Relaxed structures: amorphous Si51Ca30Al19 oxynitride with 40% N

A learned potential made each cell by melting and quenching, and DFT then relaxed it at 0 K.

A cell of the glass, with its volume free (Al8Ca12N22O33Si21), relaxed in r2SCAN+rVV10:
96
Lattice="10.6009 0 0 0 10.6009 0 0 0 10.6009" pbc="T T T"
Si 8.588 10.228 0.107
O 1.638 1.213 0.428
O 4.15 3.391 0.409
Ca 1.356 8.251 0.439
O 5.14 6.717 0.64
N 8.922 4.613 0.912
Ca 2.681 5.063 1.005
Ca 10.495 2.573 1.244
O 6.726 3.312 1.156
Ca 7.393 6.83 1.309
Si 5.185 3.048 1.609
O 4.804 9.173 1.587
O 8.603 10.544 1.681
Si 4.546 7.53 1.909
O 2.903 7.286 1.984
N 5.03 1.477 2.352
Al 8.025 3.941 2.397
O 1.583 3.492 2.505
Ca 2.588 1.465 2.61
Si 5.149 10.422 2.625
O 0.73 8.518 2.703
O 8.306 8.119 2.893
N 4.913 3.982 3.036
Si 8.137 9.716 2.997
O 7.3 5.398 3.174
N 5.214 6.955 3.322
O 6.56 10.01 3.336
O 0.965 5.922 3.476
Al 1.911 7.439 3.483
N 9.74 3.81 3.624
O 7.395 2.803 3.733
Si 0.781 4.29 3.668
Si 5.682 5.367 3.718
O 4.102 10.123 3.838
Al 5.65 2.503 3.984
Ca 9.235 6.429 4.124
Al 0.09 9.436 4.051
N 9.16 10.415 4.102
O 1.304 0.083 4.254
O 2.976 1.911 4.704
Al 8.761 2.917 4.897
N 2.656 8.232 5.027
Ca 5.369 8.457 4.977
Al 2.787 10.119 4.986
O 1.476 4.048 5.138
O 10.207 8.134 5.259
N 5.703 5.012 5.409
Si 8.773 0.013 5.706
N 5.411 1.742 5.672
N 8.149 1.583 5.972
Ca 0.974 1.557 6.074
Si 3.775 1.874 6.082
N 7.201 9.904 6.212
O 9.9 3.149 6.402
Si 6.673 0.994 6.459
Si 2.097 4.597 6.538
O 8.635 5.344 6.538
O 6.624 7.368 6.598
Si 2.577 7.61 6.595
N 3.066 0.37 6.706
Si 4.587 4.802 6.73
Al 6.876 5.623 6.745
N 3.183 5.947 6.661
N 10.107 10.332 6.72
N 3.414 3.421 6.911
Si 10.325 8.625 6.86
Si 9.831 4.486 7.311
Si 7.327 8.631 7.333
N 1.099 7.802 7.43
N 0.817 4.976 7.565
O 3.635 8.533 7.6
N 8.908 8.174 7.826
N 5.664 4.999 8.017
O 6.65 1.145 8.111
Ca 9.222 1.649 8.154
Si 3.244 10.08 8.193
O 1.016 1.732 8.478
O 6.327 9.053 8.577
Al 1.171 6.428 8.678
O 9.235 4.105 8.841
Ca 4.806 7.003 9.066
Si 5.981 10.596 9.135
N 4.348 0.224 9.215
O 1.838 9.925 9.167
Ca 3.046 2.5 9.335
Si 8.853 7.423 9.366
O 7.513 6.544 9.557
Si 0.896 0.63 9.677
Ca 7.005 4.323 9.782
N 10.26 6.549 9.776
O 2.505 6.618 9.802
N 9.861 0.418 10.002
O 7.061 0.139 10.346
Si 9.992 4.909 10.288
O 0.833 4.179 10.476
O 8.685 8.591 10.554

A cell of the glass, with its volume free (Al8Ca13N22O34Si21), relaxed in r2SCAN+rVV10:
98
Lattice="10.6823 0 0 0 10.6823 0 0 0 10.6823" pbc="T T T"
Ca 9.001 1.372 0.085
Ca 3.62 9.19 0.257
N 6.123 2.002 0.382
O 0.515 2.997 0.483
N 1.88 6.89 0.505
O 6.675 7.556 0.457
Si 0.121 6.895 0.606
N 7.351 10.064 0.707
O 6.246 5.052 0.781
N 10.038 8.365 0.978
Si 0.309 9.824 1.045
Si 6.202 0.58 1.404
Ca 2.41 1.344 1.372
Al 6.67 3.462 1.402
N 10.147 5.551 1.368
N 8.544 3.28 1.465
Si 10.157 3.784 1.472
O 1.863 9.792 1.533
O 3.25 4.853 1.626
Al 5.895 6.52 1.678
O 4.211 7.313 1.785
Si 2.797 6.443 1.855
Al 8.609 9.288 1.908
N 4.608 0.277 2.012
N 9.923 10.606 2.167
O 6.982 1.077 2.804
N 5.553 3.464 2.984
Si 3.908 4.117 2.979
N 0.146 3.676 3.143
Al 0.117 5.544 3.147
N 1.697 6.613 3.135
Al 4.841 1.697 3.308
N 3.002 2.731 3.283
N 6.7 6.282 3.349
Ca 3.555 9.335 3.446
O 1.139 1.095 3.5
O 8.019 8.741 3.507
Ca 8.567 2.437 3.715
Si 0.013 10.599 3.675
Si 1.383 2.687 3.832
O 4.099 5.281 4.078
Si 6.867 7.713 4.199
Al 5.83 4.942 4.272
N 0.678 9.137 4.325
Si 1.041 7.451 4.452
N 5.451 8.635 4.492
N 10.236 6.521 4.614
O 9.571 0.438 4.751
Ca 6.914 10.659 4.812
O 5.057 1.069 4.895
O 2.853 10.29 5.333
O 1.12 2.837 5.457
Ca 9.365 8.859 5.52
O 6.251 4.498 5.927
N 1.84 7.47 5.989
N 7.271 7.744 5.971
Al 3.907 0.701 6.124
O 8.845 4.661 6.112
Al 1.631 9.333 6.052
O 7.743 1.573 6.212
Si 9.925 5.894 6.153
Si 5.601 8.326 6.153
O 2.834 4.68 6.471
O 3.384 2.208 6.696
Si 2.152 3.191 6.714
Ca 10.102 1.538 6.763
O 0.516 5.314 6.928
O 6.006 9.803 6.883
Si 7.46 4.572 7.022
Si 2.004 6.052 6.954
O 9.454 7.177 7.125
O 4.718 7.435 7.09
O 0.458 10.132 7.103
Si 7.81 7.329 7.597
O 3.757 10.465 7.724
Si 7.412 1.708 7.802
Ca 4.788 5.362 7.889
O 1.286 2.799 8.04
O 7.527 3.328 8.072
N 7.25 5.838 8.1
Si 5.279 10.376 8.226
N 5.87 1.259 8.45
O 8.707 1.04 8.548
N 2.548 6.106 8.55
Ca 1.904 0.55 8.733
N 7.878 8.454 8.862
Ca 10.124 9.084 8.911
O 1.963 8.796 9.28
O 4.479 3.614 9.357
Si 1.778 7.21 9.493
O 0.078 6.876 9.59
O 5.437 9.412 9.561
Si 4.994 2.133 9.758
Ca 2.241 4.02 9.87
O 3.562 1.314 10.097
Si 6.924 8.874 10.186
O 0.24 0.03 10.348
Ca 8.019 5.699 10.32

A cell of the glass, with its volume free (Al8Ca13N24O35Si23), relaxed in r2SCAN+rVV10:
103
Lattice="10.9286 0 0 0 10.9286 0 0 0 10.9286" pbc="T T T"
N 8.464 7.62 0.079
Si 6.445 5.223 0.179
N 0.873 0.443 0.302
O 0.008 8.641 0.438
Si 10.114 0.804 0.53
N 8.916 10.483 0.564
Al 7.032 10.849 0.694
O 10.57 5.897 0.83
O 8.019 5.093 0.88
Si 9.4 8.849 0.933
N 5.687 6.551 0.959
N 4.253 2.472 1.176
O 9.543 2.055 1.443
Al 3.187 3.935 1.397
Ca 2.817 0.503 1.639
O 1.596 3.39 1.925
Ca 10.291 4.193 2.168
N 6.353 0.677 2.261
Al 4.484 6.746 2.339
Ca 0.618 7.543 2.28
Al 5.519 2.374 2.539
O 9.232 8.39 2.5
O 3.04 7.698 2.565
O 3.588 5.171 2.682
Ca 7.438 6.088 2.993
O 4.022 10.032 3.03
N 6.62 3.669 3.176
O 1.481 0.823 3.386
Al 1.352 2.508 3.385
O 5.639 7.526 3.418
Si 5.342 0.113 3.535
Ca 8.554 1.695 3.598
Si 3.01 8.898 3.709
O 9.313 5.447 3.795
O 0.862 5.858 3.848
N 4.497 1.565 3.94
N 1.367 9.169 3.862
O 9.994 10.903 4.023
O 10.737 2.92 4.17
Al 2.491 5.164 4.183
Si 0.655 10.676 4.334
Ca 8.616 9.271 4.572
N 6.285 10.133 4.562
Si 5.623 8.625 4.662
N 2.273 3.342 4.757
Si 6.384 3.842 4.815
Si 10.427 5.839 4.862
O 6.808 5.401 5.213
N 3.944 8.502 5.19
Si 3.763 2.36 5.254
O 10.031 7.367 5.529
O 7.533 2.89 5.624
Si 0.622 3.373 5.607
O 6.808 7.932 5.569
N 4.904 3.603 5.671
N 2.904 5.938 5.76
N 0.982 10.724 5.988
N 10.836 4.825 6.146
Ca 1.153 8.567 6.175
Si 6.683 6.545 6.37
Si 3.718 7.291 6.388
N 3.263 1.423 6.624
Al 4.152 4.885 6.658
Si 1.599 1.001 6.923
N 0.691 2.401 6.924
O 8.807 9.229 7.039
N 5.123 6.483 7.073
Si 9.382 7.737 7.133
Si 7.227 2.649 7.225
N 8.1 6.576 7.337
O 6.057 1.565 7.361
Ca 1.253 5.836 7.706
O 2.747 7.694 7.672
Al 4.502 1.053 7.87
O 7.092 4.154 7.935
O 8.439 1.934 7.984
O 10.768 7.627 7.993
Ca 10.066 3.37 8.113
O 3.242 4.525 8.174
Ca 7.436 10.758 8.373
O 4.884 10.37 8.496
O 1.523 0.456 8.581
Si 7.808 5.518 8.619
O 4.197 2.303 9.326
Ca 4.191 6.644 9.404
Si 3.102 3.556 9.472
N 9.196 5.109 9.483
O 1.637 2.86 9.661
N 6.618 6.234 9.675
Ca 1.287 9.201 9.703
Si 0.924 1.371 9.824
O 10.21 1.712 9.884
Si 4.681 9.801 10.036
O 3.519 8.682 10.172
N 6.585 1.169 10.364
Ca 8.11 2.817 10.49
O 6.039 3.762 10.719
O 3.222 4.657 10.676
N 6.211 9.244 10.66
O 4.179 0.229 10.828
Si 5.064 1.757 10.767
Si 6.757 7.641 10.807
Si 9.216 6.024 10.927

A cell of the glass, with its volume free (Al8Ca13N22O34Si21), relaxed in r2SCAN+rVV10:
98
Lattice="10.8047 0 0 0 10.8047 0 0 0 10.8047" pbc="T T T"
Ca 8.659 2.85 0.078
Ca 1.177 4.338 0.169
O 2.777 6.06 0.191
O 6.489 9.528 0.48
N 3.497 3.201 0.685
Al 0.158 1.047 0.848
Si 3.942 4.826 0.796
Si 5.762 8.048 0.79
O 9.549 10.718 0.885
O 7.022 7.072 1.022
O 2.168 8.673 1.124
Al 5.459 2.405 1.196
N 1.862 0.623 1.286
O 10.734 2.684 1.436
O 7.2 1.791 1.628
Al 2.867 2.048 1.91
Al 3.122 7.25 1.872
O 4.439 1.044 1.988
O 4.7 8.168 1.977
Si 1.915 9.944 2.152
O 0.316 5.087 2.275
N 3.954 5.552 2.329
Ca 7.686 10.505 2.415
N 8.629 3.972 2.475
N 5.822 3.597 2.602
Si 10.291 3.729 2.688
Ca 8.357 6.323 2.68
O 0.382 9.802 2.804
Si 7.37 2.911 2.894
O 2.563 2.884 3.409
Si 5.135 4.921 3.43
O 2.353 7.436 3.442
Si 4.388 0.26 3.51
N 2.966 10.061 3.513
O 5.769 10.221 3.775
N 6.301 6.05 3.946
Ca 1.901 5.279 3.977
N 8.759 8.885 4.002
O 10.786 3.144 4.108
O 7.606 1.989 4.227
Ca 5.063 8.073 4.197
Si 10.305 9.575 4.18
N 4.339 1.448 4.693
Si 3.574 2.92 4.749
Ca 1.408 1.235 4.766
Al 2.183 8.697 4.752
N 4.245 4.479 4.902
O 10.211 0.204 4.968
O 8.68 6.41 5.137
O 0.465 8.651 5.119
Si 7.071 6.01 5.439
Si 8.448 8.056 5.441
Ca 9.396 2.365 5.622
Ca 6.247 0.89 5.682
O 2.968 7.442 5.812
O 2.422 2.873 5.949
N 6.802 7.754 5.979
O 2.311 10.152 6.13
N 6.644 4.799 6.519
Al 4.828 4.934 6.68
O 9.185 8.598 6.81
O 9.033 4.078 7.045
Ca 0.163 10.191 7.12
O 0.068 1.7 7.23
N 4.527 9.109 7.219
Si 3.573 7.622 7.279
Si 5.964 8.097 7.434
Si 3.319 10.374 7.408
O 3.833 1.107 7.578
N 6.879 2.129 7.564
Al 3.02 2.701 7.585
Si 7.442 3.735 7.608
N 4.949 6.645 7.688
O 3.944 4.108 7.883
Si 8.953 8.122 8.422
O 2.632 7.215 8.548
Si 9.366 4.831 8.561
Si 0.312 2.357 8.708
N 9.275 6.521 8.712
N 7.157 8.524 8.653
O 2.377 10.081 8.723
Si 6.532 1.403 9.04
O 1.956 2.427 8.956
O 5.538 10.79 9.077
N 10.625 3.925 9.21
N 7.848 4.2 9.203
N 9.9 9.276 9.246
Al 3.988 6.424 9.528
N 7.849 0.37 9.613
Ca 6.954 6.151 9.749
Si 6.751 9.858 9.685
N 10.528 1.233 9.858
Ca 1.294 8.455 9.879
Ca 3.429 0.962 10.021
Si 9.452 10.73 9.997
O 5.775 2.188 10.249
O 4.931 7.784 10.222
O 4.989 5.188 10.397

A cell of the glass, with its volume free (Al8Ca13N24O35Si23), relaxed in r2SCAN+rVV10:
103
Lattice="10.9519 0 0 0 10.9519 0 0 0 10.9519" pbc="T T T"
Al 4.945 0.431 0.285
Ca 0.043 0.53 0.427
Al 0.493 4.402 0.506
O 6.488 5.297 0.502
Ca 4.475 3.717 0.63
O 0.535 9.005 0.689
Si 2.632 6.387 0.808
O 10.848 2.759 0.995
O 8.006 1.869 1.13
N 2.229 4.695 1.051
N 4.26 6.95 1.075
O 8.305 7.229 1.281
Ca 2.381 9.771 1.922
O 5.012 0.702 2.134
O 10.474 4.895 2.053
O 1.848 7.097 2.125
Ca 10.535 7.342 2.199
Ca 7.703 4.831 2.268
Si 10.553 3.28 2.547
O 0.568 0.317 2.586
Si 7.902 1.758 2.744
Al 2.291 4.024 2.774
Al 4.86 7.25 2.765
Si 7.809 7.676 2.761
O 6.286 8.267 2.825
N 3.96 3.267 2.979
O 8.908 8.849 3.077
O 5.416 5.664 3.244
Si 4.272 1.61 3.314
O 6.638 2.8 3.261
O 2.853 0.805 3.368
N 9.147 2.83 3.386
N 7.891 0.336 3.546
N 0.99 2.932 3.496
Si 1.294 1.208 3.705
O 3.536 7.966 3.737
O 8.124 6.448 3.765
Si 2.194 6.976 3.765
Si 4.383 4.655 3.965
N 2.783 5.354 4.08
Ca 5.795 10.149 4.121
Si 8.752 10.049 4.208
N 0.671 7.333 4.394
N 4.989 1.472 4.901
Si 6.116 2.753 4.877
N 10.295 10.005 4.901
Si 9.082 2.843 5.139
O 5.24 4.113 5.238
O 1.187 0.813 5.295
O 7.658 9.414 5.335
Si 10.878 8.427 5.456
O 9.835 4.152 5.706
Ca 1.063 4.543 5.72
N 7.511 2.754 5.813
O 4.483 9.934 5.791
O 9.785 1.594 5.878
Si 10.748 0.285 6.012
Ca 8.474 5.973 6.005
Al 4.41 0.524 6.537
N 9.608 8.034 6.59
O 1.071 8.809 6.574
Si 8.02 8.701 6.82
Ca 3.175 8.873 7.081
N 6.989 7.411 7.234
O 1.256 2.839 7.289
Al 7.195 2.144 7.527
O 0.753 5.735 7.627
N 10.461 10.782 7.63
O 4.254 6.967 7.723
N 2.949 0.405 7.806
N 5.722 0.986 7.867
Al 10.86 8.953 7.918
Ca 10.228 3.235 8.147
N 7.834 9.959 8.052
Si 2.288 1.989 8.197
O 6.235 3.463 8.231
O 9.138 5.404 8.224
Si 5.622 7.672 8.156
O 5.207 9.263 8.372
Si 9.108 0.116 8.621
N 3.543 3.004 8.642
Ca 2.874 5.379 8.595
Si 10.565 6.057 8.745
Si 6.276 10.463 8.721
N 8.416 1.7 8.854
Si 5.086 2.436 8.897
Ca 7.153 5.211 9.147
O 1.476 9.454 9.19
N 10.503 7.71 9.312
Si 2.444 10.86 9.424
O 1.411 1.289 9.528
O 6.132 7.291 9.777
O 10.838 4.874 9.93
O 4.526 5.275 9.974
O 9.435 10.566 10.138
N 1.978 6.941 10.348
Si 0.929 8.218 10.265
N 6.501 10.607 10.41
Al 7.345 1.369 10.517
N 5.578 2.096 10.492
Ca 8.182 8.721 10.462
Si 5.331 6.316 10.885
N 3.276 10.716 10.87

A cell of the glass, with its volume free (Al8Ca12N22O33Si21), relaxed in r2SCAN+rVV10:
96
Lattice="10.6007 0 0 0 10.6007 0 0 0 10.6007" pbc="T T T"
Si 1.707 9.145 0.026
Al 10.057 0.154 0.135
O 7.219 8.587 0.157
O 0.785 1.433 0.289
Si 10.332 5.598 0.431
O 0.139 9.24 0.596
N 6.488 0.873 0.677
O 4.291 7.008 0.691
O 1.336 5.844 0.853
Si 4.22 8.687 0.952
N 9.131 1.393 1.082
Si 10.33 2.59 1.053
Si 5.631 2.326 1.164
N 2.627 9.008 1.421
O 6.791 3.407 1.61
Ca 2.477 3.603 1.676
Si 6.991 8.519 1.817
Si 7.789 0.782 1.876
O 9.909 6.214 1.955
N 5.371 8.936 2.198
N 7.284 6.946 2.343
O 7.968 9.792 2.318
N 4.483 2.242 2.38
O 0.4 3.149 2.38
Ca 0.921 7.837 2.656
O 8.469 4.502 2.873
Si 8.609 6.158 2.993
Si 7.318 3.399 3.286
N 7.49 1.618 3.355
Ca 5.376 0.293 3.603
Ca 5.333 6.621 3.595
N 3.214 4.218 3.754
Si 4.512 3.134 3.87
O 5.925 4.125 3.901
O 2.778 6.973 4.137
Ca 10.241 4.08 4.314
N 0.491 9.286 4.485
O 10.298 1.582 4.65
N 9.169 6.432 4.586
Si 2.855 5.474 4.781
Al 8.528 1.648 4.921
Si 0.683 0.312 4.952
O 2.224 0.729 4.957
O 8.097 3.348 5.002
Ca 2.917 9.098 5.134
N 4.674 2.203 5.294
O 1.42 5.025 5.522
O 6.563 7.036 5.485
Si 8.166 7.163 5.745
O 4.098 5.545 5.889
N 5.803 10.268 5.875
Si 10.364 8.893 5.999
N 8.664 8.779 6.157
Ca 2.581 2.513 6.31
Ca 6.412 4.045 6.428
O 8.533 0.876 6.485
Si 5.217 1.134 6.54
O 0.269 10.471 6.606
Al 7.445 10.117 6.684
Al 0.7 5.872 6.897
N 0.566 7.733 6.994
Ca 5.581 8.053 7.34
O 8.29 6.572 7.353
N 3.277 8.734 7.413
O 6.225 2.02 7.463
Al 3.914 5.485 7.626
O 3.961 0.731 7.683
Al 9.929 0.975 7.715
N 10.2 4.743 7.767
O 2.276 6.096 7.801
O 3.886 3.736 7.97
Si 2.005 7.781 7.985
N 1.02 2.2 8.228
O 9.194 2.418 8.438
O 7.041 9.746 8.4
Si 8.799 5.479 8.488
O 5.187 6.218 8.478
Si 3.56 9.965 8.606
O 7.49 4.557 8.749
Si 10.452 3.39 8.753
Ca 8.99 8.387 8.97
O 9.662 10.505 9.08
Ca 7.296 2.391 9.357
N 2.082 10.387 9.421
Si 1.76 1.417 9.528
Si 3.908 3.49 9.563
N 1.882 7.763 9.655
N 9.269 6.295 9.912
N 4.589 9.458 9.917
Al 6.32 9.959 10.029
O 2.985 2.295 10.128
O 5.31 3.102 10.28
O 3.368 4.801 10.294
Ca 6.372 5.951 10.439
N 10.373 3.859 10.484
Al 2.755 6.432 10.589
